Relaxed crystal structures

Mn2Rh2B (P4/mmm), relaxed in r2SCAN:
{"group": "P4/mmm", "cell": {"a": 4.07, "c": 4.002}, "sites": [["Mn", "1a", 0, 0, 0], ["Mn", "1c", 0.5, 0.5, 0], ["Rh", "2e", 0, 0.5, 0.5], ["B", "1b", 0, 0, 0.5]]}

Mn2Rh2B (I4/mcm), no spin, relaxed in r2SCAN:
{"group": "I4/mcm", "cell": {"a": 5.471, "c": 7.98}, "sites": [["Mn", "4a", 0, 0, 0.25], ["Mn", "4b", 0, 0.5, 0.25], ["Rh", "8h", 0.1781, 0.6781, 0], ["B", "4c", 0, 0, 0]]}

Mn3B (I4/mcm), relaxed in r2SCAN:
{"group": "I4/mcm", "cell": {"a": 5.147, "c": 12.999}, "sites": [["Mn", "8h", 0.1582, 0.6582, 0], ["Mn", "16l", 0.3302, 0.8302, 0.1642], ["B", "8f", 0, 0, 0.0711]]}

Mn6BeB2 (I4/mcm), relaxed in r2SCAN:
{"group": "I4/mcm", "cell": {"a": 5.233, "c": 12.789}, "sites": [["Mn", "8h", 0.1641, 0.6641, 0], ["Mn", "16l", 0.3394, 0.8394, 0.1634], ["B", "8f", 0, 0, 0.083], ["Be", "4a", 0, 0, 0.25]]}

Mn6BeB2H (Fmmm), relaxed in r2SCAN:
{"group": "Fmmm", "cell": {"a": 7.285, "b": 7.463, "c": 12.981}, "sites": [["Mn", "8g", 0.1619, 0, 0], ["Mn", "8h", 0, 0.3386, 0], ["Mn", "16m", 0, 0.1671, 0.1604], ["Mn", "16n", 0.1649, 0, 0.3399], ["Be", "8f", 0.25, 0.25, 0.25], ["B", "16j", 0.25, 0.25, 0.081], ["H", "8i", 0, 0, 0.242]]}

W2Mn4BeB2 (I4/mcm), relaxed in r2SCAN:
{"group": "I4/mcm", "cell": {"a": 5.436, "c": 13.456}, "sites": [["W", "8h", 0.1733, 0.6733, 0], ["Mn", "16l", 0.3413, 0.8413, 0.1664], ["B", "8f", 0, 0, 0.0966], ["Be", "4a", 0, 0, 0.25]]}

Mn6AlB2 (I4/mcm), relaxed in r2SCAN:
{"group": "I4/mcm", "cell": {"a": 5.442, "c": 13.376}, "sites": [["Mn", "8h", 0.1635, 0.6635, 0], ["Mn", "16l", 0.3442, 0.8442, 0.1536], ["B", "8f", 0, 0, 0.0754], ["Al", "4a", 0, 0, 0.25]]}

Mn6B2H (I4/mcm), relaxed in r2SCAN:
{"group": "I4/mcm", "cell": {"a": 5.284, "c": 13.285}, "sites": [["Mn", "8h", 0.1657, 0.6657, 0], ["Mn", "16l", 0.3221, 0.8221, 0.1603], ["B", "8f", 0, 0, 0.068], ["H", "4b", 0, 0.5, 0.25]]}

Mn4B (I4/mcm), relaxed in r2SCAN:
{"group": "I4/mcm", "cell": {"a": 5.193, "c": 17.24}, "sites": [["Mn", "8h", 0.159, 0.659, 0], ["Mn", "16l", 0.31, 0.81, 0.127], ["Mn", "4a", 0, 0, 0.25], ["Mn", "4b", 0, 0.5, 0.25], ["B", "8f", 0, 0, 0.0519]]}

WMn2B (I4/mcm), relaxed in r2SCAN:
{"group": "I4/mcm", "cell": {"a": 5.495, "c": 13.54}, "sites": [["W", "8h", 0.1687, 0.6687, 0], ["Mn", "16l", 0.3294, 0.8294, 0.1689], ["B", "8f", 0, 0, 0.0764]]}

V2Mn4BeB2 (I4/mcm), relaxed in r2SCAN:
{"group": "I4/mcm", "cell": {"a": 5.291, "c": 13.194}, "sites": [["V", "8h", 0.1773, 0.6773, 0], ["Mn", "16l", 0.3412, 0.8412, 0.1632], ["B", "8f", 0, 0, 0.0967], ["Be", "4a", 0, 0, 0.25]]}
